Relaxed structures: CsCuF3

One point defect at a time was put into CsCuF3: F vacancy (6-fold site); Cu vacancy; H interstitial. The perfect cell has 30 atoms. Its lattice was held, and the atoms relaxed.

CsCuF3 (I4/mcm), relaxed in PBEsol:
{"group": "I4/mcm", "cell": {"a": 6.451, "c": 7.819}, "sites": [["Cs", "4a", 0, 0, 0.25], ["Cu", "4d", 0, 0.5, 0], ["F", "4b", 0, 0.5, 0.25], ["F", "8h", 0.2013, 0.2987, 0]]}

A neutral F vacancy (6-fold site) in CsCuF3 (I4/mcm), 30-atom cell, relaxed in r2SCAN:
{"group": "I-42m", "cell": {"a": 6.472, "c": 23.525}, "sites": [["Cs", "4c", 0, 0.5, 0], ["Cs", "8h", 0, 0.5, 0.1663], ["Cu", "4e", 0, 0, 0.0826], ["Cu", "4e", 0, 0, 0.2473], ["Cu", "4e", 0, 0, 0.4125], ["F", "2a", 0, 0, 0], ["F", "4e", 0, 0, 0.1655], ["F", "4e", 0, 0, 0.3278], ["F", "8i", 0.1982, 0.1982, 0.4207], ["F", "8i", 0.2019, 0.2019, 0.7522], ["F", "8i", 0.2028, 0.2028, 0.0826]]}

A neutral F vacancy (6-fold site) in CsCuF3 (I4/mcm), 30-atom cell, relaxed in PBEsol:
{"group": "I-42m", "cell": {"a": 6.451, "c": 23.457}, "sites": [["Cs", "4c", 0, 0.5, 0], ["Cs", "8h", 0, 0.5, 0.1663], ["Cu", "4e", 0, 0, 0.0826], ["Cu", "4e", 0, 0, 0.2475], ["Cu", "4e", 0, 0, 0.413], ["F", "2a", 0, 0, 0], ["F", "4e", 0, 0, 0.1654], ["F", "4e", 0, 0, 0.3282], ["F", "8i", 0.198, 0.198, 0.4213], ["F", "8i", 0.2021, 0.2021, 0.7522], ["F", "8i", 0.2031, 0.2031, 0.0826]]}

A neutral Cu vacancy in CsCuF3 (I4/mcm), 30-atom cell, relaxed in r2SCAN:
{"group": "Fmmm", "cell": {"a": 9.153, "b": 9.153, "c": 23.525}, "sites": [["Cs", "8f", 0.25, 0.25, 0.25], ["Cs", "16j", 0.25, 0.25, 0.0825], ["Cu", "4b", 0, 0, 0.5], ["Cu", "8i", 0, 0, 0.1684], ["Cu", "8i", 0, 0, 0.3289], ["F", "8g", 0.1952, 0, 0.5], ["F", "8h", 0, 0.1954, 0.5], ["F", "8i", 0, 0, 0.0916], ["F", "8i", 0, 0, 0.2484], ["F", "8i", 0, 0, 0.4068], ["F", "16m", 0, 0.2004, 0.3284], ["F", "16n", 0.2003, 0, 0.1701]]}

A neutral Cu vacancy in CsCuF3 (I4/mcm), 30-atom cell, relaxed in PBEsol:
{"group": "Fmmm", "cell": {"a": 9.124, "b": 9.124, "c": 23.457}, "sites": [["Cs", "8f", 0.25, 0.25, 0.25], ["Cs", "16j", 0.25, 0.25, 0.0823], ["Cu", "4b", 0, 0, 0.5], ["Cu", "8i", 0, 0, 0.1683], ["Cu", "8i", 0, 0, 0.3294], ["F", "8g", 0.1974, 0, 0.5], ["F", "8h", 0, 0.1976, 0.5], ["F", "8i", 0, 0, 0.0913], ["F", "8i", 0, 0, 0.2485], ["F", "8i", 0, 0, 0.4076], ["F", "16m", 0, 0.2007, 0.3287], ["F", "16n", 0.2009, 0, 0.17]]}

A neutral H interstitial in CsCuF3 (I4/mcm), 30-atom cell, relaxed in r2SCAN:
31
Lattice="0 6.4723 0 6.4723 0 0 -3.2362 -3.2362 -11.7626" pbc="T T T"
F -1.866 -1.416 -11.734
Cs -0.021 0.197 -9.902
Cs 3.123 3.077 -9.939
F 3.15 -0.157 -9.835
F -0.055 3.419 -9.688
H -0.888 -2.399 -8.921
F -1.369 -1.943 -8.141
F 1.763 -1.465 -7.856
Cu 3.083 -0.061 -7.882
F -2 1.192 -7.9
F 1.527 1.588 -7.842
Cu 0.665 3.293 -7.684
F 3.157 -0.122 -5.921
Cs -0.067 0.004 -5.889
Cs 3.442 3.142 -5.877
F 0.215 3.245 -5.819
Cu 3.172 -0.058 -3.972
F 1.918 1.308 -3.995
F 4.526 5.153 -3.954
F 5.273 1.962 -3.92
Cu 0.152 3.23 -3.884
F 1.422 4.589 -3.899
F 3.225 0.041 -2.052
Cs -0.027 -0.03 -2.007
F 0.131 3.184 -1.958
Cs 3.283 3.247 -1.992
Cu 3.158 0.144 -0.092
F 5.21 4.453 -0.073
F 4.547 1.37 -0.032
Cu 0.017 3.107 -0.021
F 1.916 5.247 -0.033

A neutral H interstitial in CsCuF3 (I4/mcm), 30-atom cell, relaxed in PBEsol:
31
Lattice="0 6.4514 0 6.4514 0 0 -3.2257 -3.2257 -11.7287" pbc="T T T"
F -1.872 -1.399 -11.694
Cs -0.025 0.202 -9.872
Cs 3.114 3.081 -9.91
F 3.133 -0.143 -9.799
F -0.037 3.383 -9.719
H -0.818 -2.447 -8.958
F -1.279 -1.989 -8.117
Cu 3.08 -0.055 -7.856
F -1.983 1.193 -7.872
F 1.769 -1.458 -7.837
F 1.514 1.619 -7.82
Cu 0.655 3.304 -7.632
F 3.158 -0.128 -5.907
Cs -0.058 0.016 -5.863
Cs 3.426 3.13 -5.853
F 0.161 3.233 -5.783
Cu 3.17 -0.06 -3.963
F 1.915 1.299 -3.987
F 5.233 1.947 -3.893
Cu 0.122 3.224 -3.86
F 1.398 4.57 -3.88
F 4.519 5.128 -3.941
Cs -0.025 -0.025 -1.998
F 3.214 0.037 -2.045
Cs 3.257 3.238 -1.984
F 0.113 3.181 -1.944
Cu 3.149 0.138 -0.102
F 5.177 4.456 -0.062
F 4.529 1.369 -0.048
Cu 0.004 3.111 -0.013
F 1.899 5.228 -0.037
